Relaxed point defects in Ta3Al5Ru8 (Pm-3m)

Each is one defect in a periodic cell, named by the atoms that it adds and removes. Nearby atoms may have rearranged, and its site needn't be the most stable one. Unless it was free, the lattice is the bulk crystal's, which may come from another functional.

One Ta vacancy (Al20Ru32Ta11), relaxed in r2SCAN:
63
Lattice="6.1021 -6.1021 -6.1021 6.1021 6.1021 -6.1021 6.1021 6.1021 6.1021" pbc="T T T"
Ta 9.193 0.03 -9.153
Ru 7.625 1.519 -7.621
Ru 10.76 1.51 -7.612
Ru 13.648 1.51 -7.612
Ta 9.113 -3.051 -6.072
Al 9.153 0 -6.102
Ta 9.193 3.051 -6.132
Al 12.204 3.051 -6.078
Ta 15.215 3.051 -6.132
Ru 4.658 -4.592 -4.592
Ru 7.546 -4.592 -4.592
Ru 4.658 -1.51 -4.592
Ru 7.546 -1.51 -4.592
Ru 10.681 -1.519 -4.583
Ru 7.616 1.519 -4.604
Ru 10.691 1.498 -4.583
Ru 7.616 4.583 -4.604
Ru 10.691 4.604 -4.583
Ru 13.718 4.604 -4.583
Al 3.132 -3.051 -3.051
Al 9.072 -3.051 -3.051
Ta 3.091 -0.03 -3.051
Al 6.102 0.024 -3.051
Ta 9.113 -0.03 -3.051
Al 3.051 3.051 -3.051
Ta 6.102 3.051 -3.051
Al 9.153 3.051 -3.051
Ta 12.204 3.051 -3.051
Al 6.102 6.078 -3.051
Ta 9.113 6.132 -3.051
Al 12.204 6.112 -3.051
Ru 1.523 -1.519 -1.519
Ru 4.658 -1.51 -1.51
Ru 7.546 -1.51 -1.51
Ru 10.681 -1.519 -1.519
Ru 4.589 1.519 -1.498
Ru 7.616 1.519 -1.498
Ru 10.691 1.498 -1.519
Ru 4.589 4.583 -1.498
Ru 7.616 4.583 -1.498
Ru 10.691 4.604 -1.519
Ru 13.718 4.604 -1.519
Ru 10.681 7.621 -1.519
Al 3.051 0 0
Al 6.102 0.032 0.032
Al 9.153 0 0
Al 6.102 3.051 0.01
Ta 9.193 3.051 0.03
Al 12.204 3.051 -0.024
Al 6.102 6.07 0.032
Al 9.153 6.102 0
Al 12.204 6.134 -0.032
Al 12.204 9.153 -0.01
Ru 4.579 1.519 1.519
Ru 7.625 1.519 1.519
Ru 7.625 4.583 1.519
Ru 7.616 7.6 1.519
Ru 10.691 7.621 1.498
Ru 10.691 10.685 1.498
Ta 6.102 3.051 3.051
Al 6.102 6.092 3.051
Ru 7.616 7.6 4.583
Al 6.102 6.07 6.07
